Relaxed surfaces of ZrSi (Pnma)

Miller indices refer to the conventional cell with roughly a = 7.0 Å, b = 3.8 Å, c = 5.3 Å. A slab's termination, or an adsorbate's site, needn't be the most stable one. Unless it was free, the lattice is the bulk crystal's, which may come from another functional.

A (111) slab (16 Si and 16 Zr atoms), relaxed in r2SCAN:
32
Lattice="6.5314 0 0 2.2035 7.6567 0 0 0 25.9063" pbc="T T F"
Si 6.568 4.664 7.621
Si 3.272 0.65 8.234
Zr 5.369 2.334 8.294
Zr 2.107 3.218 8.683
Si 0.97 0.751 8.94
Zr 4.381 5.799 8.906
Zr 7.521 6.722 9.278
Si 6.521 4.3 9.961
Si 4.215 3.518 10.354
Zr 3.173 1.061 10.988
Si 3.246 7.011 11.067
Zr 6.452 1.987 11.381
Zr 2.104 4.595 11.684
Si 7.51 7.252 11.969
Zr 5.365 5.542 12.099
Si 4.334 3.076 12.746
Si 2.04 2.273 13.16
Zr 3.212 7.464 13.807
Si 7.599 5.754 13.937
Zr 4.269 0.754 14.223
Zr 6.453 3.362 14.525
Si 5.331 5.995 14.839
Zr 3.2 4.288 14.919
Si 2.158 1.832 15.552
Si 6.383 1.049 15.946
Zr 7.588 6.284 16.629
Si 5.403 4.598 16.966
Zr 4.195 7.207 17
Zr 4.267 2.132 17.223
Zr 1.005 3.015 17.613
Si 3.102 4.699 17.672
Si 6.337 0.685 18.285

A (102) slab (20 Si and 20 Zr atoms), relaxed in r2SCAN:
40
Lattice="3.7937 0 0 0 14.9874 0 0 0 26.0915" pbc="T T F"
Si 0.948 13.176 7.405
Si 0.948 9.311 7.657
Zr 0.948 0.897 8.041
Zr 0.948 4.798 7.963
Zr 2.845 11.163 8.235
Zr 2.845 7.497 8.296
Si 2.845 2.894 8.443
Si 2.845 14.047 8.59
Si 0.948 6.528 10.003
Si 0.948 2.813 10.089
Zr 0.948 9.401 10.418
Zr 0.948 13.143 10.369
Zr 2.845 0.934 10.725
Zr 2.845 4.677 10.712
Si 2.845 11.291 10.995
Si 2.845 7.57 11.151
Si 0.948 14.951 12.47
Si 0.948 11.26 12.595
Zr 0.948 2.849 12.86
Zr 0.948 6.603 12.874
Zr 2.845 9.378 13.217
Zr 2.845 13.133 13.231
Si 2.845 4.721 13.496
Si 2.845 1.03 13.621
Si 0.948 8.411 14.941
Si 0.948 4.69 15.096
Zr 0.948 0.059 15.367
Zr 0.948 11.305 15.379
Zr 2.845 2.838 15.722
Zr 2.845 6.58 15.674
Si 2.845 13.168 16.003
Si 2.845 9.453 16.089
Si 0.948 1.934 17.501
Si 0.948 13.087 17.649
Zr 0.948 8.484 17.796
Zr 0.948 4.818 17.856
Zr 2.845 0.097 18.051
Zr 2.845 11.183 18.129
Si 2.845 6.67 18.434
Si 2.845 2.805 18.686

A (112) slab (20 Si and 20 Zr atoms), relaxed in r2SCAN:
40
Lattice="7.9675 0 0 -3.6127 8.5313 0 0 0 24.0461" pbc="T T F"
Zr 0.497 0.672 7.646
Si -0.264 5.344 7.747
Zr 1.857 7.209 7.683
Si 4.479 3.259 7.758
Si -0.858 7.651 7.828
Si 5.922 1.295 7.899
Zr 4.968 5.92 8.306
Zr 1.896 3.855 8.351
Zr 3.703 1.171 9.518
Zr -1.176 3.365 9.516
Si 2.737 5.876 9.836
Si -2.144 7.921 9.932
Si 1.081 1.842 9.966
Si 4.151 3.842 10.075
Zr 6.794 0.008 10.308
Zr 0.093 6.407 10.327
Zr 4.99 5.929 11.649
Zr 1.909 3.818 11.66
Si 0.933 8.476 11.878
Si -0.338 2 11.984
Si -0.726 4.418 12.062
Si 2.358 6.474 12.168
Zr 1.913 0.49 12.397
Zr 4.995 2.6 12.386
Zr 6.811 0.011 13.72
Zr 0.109 6.41 13.738
Si 2.752 2.576 13.971
Si 5.822 4.576 14.08
Si -2.533 7.028 14.114
Si 4.167 0.542 14.21
Zr 0.112 3.054 14.53
Zr 3.201 5.247 14.528
Zr 1.935 0.498 15.74
Zr 5.007 2.563 15.695
Si 0.981 5.123 16.147
Si 4.149 7.299 16.218
Si 7.167 1.074 16.299
Si 2.425 3.159 16.288
Zr -1.562 5.746 16.4
Zr 1.434 7.741 16.364

A (103) slab (24 Si and 24 Zr atoms), relaxed in r2SCAN:
48
Lattice="3.7937 0 0 0 21.681 0 0 0 25.1354" pbc="T T F"
Zr 0.948 20.621 7.736
Zr 0.948 2.787 8.109
Si 2.845 18.824 8.051
Si 0.948 7.235 8.251
Si 2.845 0.858 8.357
Si 0.948 11.093 8.353
Zr 2.845 5.387 8.738
Zr 2.845 9.009 9.007
Zr 0.948 13.728 9.245
Si 2.845 11.839 9.62
Zr 0.948 17.669 9.59
Si 2.845 15.626 9.875
Si 0.948 0.614 10.003
Si 0.948 4.267 10.343
Zr 2.845 20.385 10.386
Zr 2.845 2.365 10.841
Zr 0.948 7.044 11.012
Zr 0.948 10.752 11.294
Si 0.948 15.42 11.502
Si 2.845 5.169 11.598
Si 2.845 8.849 11.768
Zr 2.845 13.482 11.921
Si 0.948 19.139 11.922
Zr 2.845 17.215 12.353
Zr 0.948 0.281 12.783
Zr 0.948 4.014 13.215
Si 2.845 20.038 13.213
Si 0.948 8.647 13.367
Si 0.948 12.327 13.537
Si 2.845 2.076 13.633
Zr 2.845 6.744 13.841
Zr 2.845 10.452 14.123
Zr 0.948 15.131 14.294
Zr 0.948 18.793 14.75
Si 2.845 13.229 14.793
Si 2.845 16.883 15.132
Si 0.948 1.87 15.26
Si 0.948 5.657 15.515
Zr 2.845 21.509 15.545
Zr 2.845 3.768 15.891
Zr 0.948 8.487 16.129
Zr 0.948 12.109 16.397
Si 2.845 6.403 16.782
Si 0.948 16.638 16.778
Si 2.845 10.261 16.885
Zr 2.845 14.709 17.027
Si 0.948 20.353 17.085
Zr 2.845 18.556 17.399

A (010) slab (12 Si and 12 Zr atoms), relaxed in r2SCAN:
24
Lattice="5.3167 0 0 0 7.0063 0 0 0 24.4841" pbc="T T F"
Si 0.547 3.259 7.465
Si 2.112 6.762 7.465
Zr 3.26 2.289 7.661
Zr 4.715 5.792 7.661
Si 3.388 0.302 9.421
Zr 0.646 1.246 9.37
Si 4.587 3.805 9.421
Zr 2.013 4.75 9.37
Zr 3.317 2.268 11.304
Si 0.719 3.213 11.291
Zr 4.658 5.771 11.304
Si 1.939 6.716 11.291
Si 3.378 0.29 13.193
Zr 0.659 1.235 13.18
Si 4.597 3.793 13.193
Zr 2 4.738 13.18
Zr 3.304 2.257 15.114
Si 0.729 3.202 15.063
Zr 4.671 5.76 15.114
Si 1.929 6.705 15.063
Zr 0.602 1.215 16.823
Zr 2.057 4.718 16.823
Si 3.205 0.244 17.019
Si 4.77 3.748 17.019

A (203) slab (28 Si and 28 Zr atoms), relaxed in r2SCAN:
56
Lattice="3.7937 0 0 0 23.5556 0 0 0 26.1452" pbc="T T F"
Zr 0.948 20.183 7.714
Si 0.948 13.629 7.758
Zr 0.948 16.4 8.084
Si 2.845 18.361 8.124
Si 0.948 9.855 8.448
Zr 2.845 11.743 8.826
Si 2.845 14.621 8.84
Zr 0.948 5.471 9.166
Si 0.948 22.386 9.154
Zr 2.845 8.144 9.28
Zr 0.948 1.618 9.572
Si 2.845 3.63 9.78
Si 0.948 18.53 9.902
Zr 2.845 20.487 10.222
Si 2.845 23.409 10.308
Zr 0.948 13.92 10.713
Zr 2.845 16.734 10.725
Si 0.948 7.367 11.071
Zr 0.948 10.241 11.189
Si 0.948 3.693 11.449
Si 2.845 12.165 11.568
Zr 2.845 5.592 11.912
Si 2.845 8.51 12.117
Zr 0.948 22.649 12.14
Zr 2.845 1.891 12.209
Si 0.948 15.981 12.567
Zr 0.948 18.895 12.606
Si 2.845 20.846 12.99
Si 0.948 12.31 13.155
Zr 2.845 14.261 13.539
Si 2.845 17.175 13.578
Zr 0.948 7.709 13.936
Si 0.948 1.091 14.028
Zr 2.845 10.507 14.005
Zr 0.948 4.008 14.233
Si 0.948 20.991 14.577
Si 2.845 5.907 14.696
Zr 2.845 22.915 14.956
Si 2.845 2.234 15.074
Zr 0.948 16.422 15.42
Zr 2.845 19.236 15.432
Si 0.948 9.747 15.837
Zr 0.948 12.669 15.923
Si 2.845 14.626 16.244
Si 0.948 5.97 16.365
Zr 2.845 7.983 16.574
Zr 0.948 1.457 16.865
Zr 2.845 4.13 16.98
Si 2.845 10.77 16.991
Si 0.948 18.534 17.306
Zr 0.948 21.413 17.319
Si 2.845 23.301 17.697
Si 0.948 14.795 18.021
Zr 2.845 16.756 18.061
Zr 2.845 12.972 18.431
Si 2.845 19.527 18.387

A (213) slab (28 Si and 28 Zr atoms), relaxed in r2SCAN:
56
Lattice="9.5785 0 0 -2.1198 10.1075 0 0 0 24.5574" pbc="T T F"
Si 6.17 4.55 7.58
Zr 6.829 1.938 7.693
Si 1.056 4.902 7.748
Zr 3.579 3.789 8.006
Si 2.845 6.46 7.997
Zr 0.2 7.456 8.067
Si 7.226 6.669 8.157
Zr 6.515 9.239 8.411
Si 4.571 1.421 8.93
Zr 3.21 8.913 9.01
Si 9.056 1.754 9.078
Zr 2.019 0.534 9.377
Si 1.379 3.219 9.444
Zr 8.334 4.451 9.368
Si 5.756 3.524 9.734
Zr 5.005 6.164 9.715
Zr 1.726 5.749 10.451
Si 0.994 8.399 10.459
Si 5.32 8.723 10.723
Zr 6.826 1.282 10.812
Zr 7.984 7.515 10.77
Si 9.438 0.071 10.941
Si 4.25 0.383 11.173
Zr 3.511 3.021 11.198
Zr 0.216 2.622 11.879
Si -0.513 5.256 11.923
Zr 6.504 4.352 12.241
Si 3.851 5.575 12.17
Zr 3.181 8.232 12.316
Si 5.834 7.008 12.387
Si 0.62 7.328 12.635
Zr -0.109 9.961 12.679
Si 7.555 2.093 13.384
Zr 6.174 9.562 13.359
Si 2.367 2.405 13.616
Zr 4.978 1.194 13.745
Si 4.365 3.86 13.835
Zr 1.701 5.068 13.787
Si 8.691 4.185 14.098
Zr 7.959 6.835 14.107
Zr 4.679 6.419 14.842
Si 3.928 9.06 14.824
Si -1.273 9.364 15.113
Zr 0.207 1.942 15.181
Zr 1.351 8.132 15.19
Si 2.749 0.722 15.48
Zr 6.474 3.67 15.548
Si 7.233 1.054 15.627
Zr 3.169 3.344 16.146
Si 2.458 5.914 16.4
Zr -0.094 5.128 16.49
Si 6.84 6.124 16.561
Zr 6.106 8.794 16.551
Si -0.95 7.681 16.809
Zr 4.975 0.537 16.865
Si 3.515 8.034 16.977

A (312) slab (28 Si and 28 Zr atoms), relaxed in r2SCAN:
56
Lattice="9.2647 0 0 0.0557 9.5784 0 0 0 26.0627" pbc="T T F"
Zr 8.918 0.11 7.723
Zr 6.708 4.84 7.747
Si 8.181 7.077 7.968
Si 1.273 2.326 8.059
Si 8.137 2.695 8.238
Si 1.266 7.508 8.412
Zr 2.561 0.178 9.09
Zr 0.368 4.915 9.061
Zr 3.431 3.443 9.216
Zr 5.892 8.222 9.207
Si 4.965 5.682 9.538
Si 7.329 0.836 9.677
Si 4.946 1.294 9.815
Si 7.389 6.03 10.126
Zr 6.558 3.484 10.574
Zr 2.72 6.784 10.648
Zr 8.876 8.267 10.609
Zr 0.346 1.976 10.69
Si 1.875 4.217 11.221
Si 4.281 8.953 11.258
Si 1.897 9.428 11.633
Si 4.289 4.565 11.674
Zr 3.463 2.004 12.155
Zr 5.786 6.804 12.18
Zr 6.506 0.495 12.27
Zr 8.883 5.286 12.286
Si 8.035 2.726 12.801
Si 1.202 7.428 12.854
Si 8.063 7.947 13.209
Si 1.174 3.071 13.262
Zr 0.326 0.511 13.777
Zr 2.703 5.302 13.793
Zr 5.746 3.793 13.908
Zr 3.479 8.571 13.883
Si 4.92 1.232 14.388
Si 7.368 5.947 14.43
Si 7.334 1.58 14.842
Si 4.983 6.421 14.805
Zr 8.863 3.82 15.372
Zr 6.545 8.591 15.415
Zr 2.651 2.312 15.489
Zr 0.389 7.108 15.454
Si 1.876 9.344 15.937
Si 4.263 4.503 16.247
Si 1.88 4.96 16.386
Si 4.244 0.115 16.524
Zr 5.778 2.353 16.846
Zr 3.373 7.152 16.855
Zr 8.841 0.882 17.001
Zr 6.648 5.619 16.973
Si 7.999 7.867 17.651
Si 1.072 3.101 17.825
Si 7.936 3.471 18.004
Si 1.084 8.298 18.095
Zr 2.501 0.956 18.316
Zr 0.291 5.686 18.339

A (203) slab (28 Si and 28 Zr atoms), relaxed in r2SCAN with the first 20 atoms held:
56
Lattice="3.7937 0 0 0 23.5556 0 0 0 25.8315" pbc="T T F"
Si 0.948 7.33 10.976
Zr 0.948 10.254 11.058
Si 0.948 3.662 11.486
Si 2.845 12.19 11.497
Zr 2.845 5.598 11.925
Si 2.845 8.522 12.006
Zr 0.948 22.632 12.244
Zr 2.845 1.872 12.32
Si 0.948 15.982 12.558
Zr 0.948 18.906 12.639
Si 0.948 12.314 13.067
Si 2.845 20.842 13.078
Zr 2.845 14.25 13.506
Si 2.845 17.174 13.587
Zr 0.948 7.729 13.826
Zr 2.845 10.523 13.901
Si 0.948 1.078 14.139
Zr 0.948 4.003 14.221
Si 0.948 20.965 14.649
Si 2.845 5.939 14.659
Zr 0.948 20.34 7.6
Si 0.948 13.693 7.703
Zr 2.845 22.83 7.696
Zr 0.948 16.451 8.053
Si 2.845 18.475 8.239
Si 0.948 9.869 8.341
Zr 2.845 11.78 8.752
Si 2.845 14.681 8.796
Zr 0.948 5.392 9.146
Zr 2.845 8.129 9.179
Si 0.948 22.259 9.445
Zr 0.948 1.544 9.54
Si 2.845 3.574 9.844
Si 0.948 18.585 9.88
Zr 2.845 20.506 10.325
Si 2.845 23.407 10.436
Zr 0.948 13.963 10.654
Zr 2.845 16.776 10.71
Zr 2.845 22.903 15.045
Si 2.845 2.246 15.153
Zr 0.948 16.427 15.388
Zr 2.845 19.191 15.48
Si 0.948 9.788 15.76
Zr 0.948 12.636 15.814
Si 0.948 6.01 16.306
Si 2.845 14.59 16.283
Zr 2.845 8.022 16.507
Si 2.845 10.785 16.874
Zr 0.948 1.458 16.954
Zr 2.845 4.184 16.988
Si 0.948 18.479 17.327
Zr 0.948 21.389 17.386
Si 0.948 14.678 17.784
Si 2.845 23.281 17.784
Zr 2.845 16.726 18.086
Si 2.845 19.463 18.419
